Relaxed surfaces of ZrSn3O8 (Pmn21)

Miller indices refer to the conventional cell with roughly a = 3.2 Å, b = 19.2 Å, c = 4.8 Å. A slab's termination, or an adsorbate's site, needn't be the most stable one. Unless it was free, the lattice is the bulk crystal's, which may come from another functional.

A (010) slab (16 O, 6 Sn and 2 Zr atoms), relaxed in r2SCAN:
24
Lattice="3.2145 0 0 0 4.7889 0 0 0 33.6467" pbc="T T F"
O 0 1.699 7.368
Sn 1.607 2.295 8.401
O 0 3.403 9.266
O 1.607 0.928 9.896
Sn 0 4.754 10.792
O 1.607 3.824 11.709
O 0 1.426 12.239
Sn 1.607 2.36 13.156
O 0 3.299 14.08
O 1.607 0.944 14.644
Zr 0 4.767 15.585
O 1.607 3.824 16.518
O 0 1.43 17.129
Zr 1.607 2.372 18.062
O 0 3.338 19.002
O 1.607 0.904 19.567
Sn 0 4.755 20.491
O 1.607 3.821 21.408
O 0 1.43 21.938
Sn 1.607 2.36 22.855
O 0 3.323 23.75
O 1.607 1.009 24.381
Sn 0 4.689 25.246
O 1.607 4.094 26.279
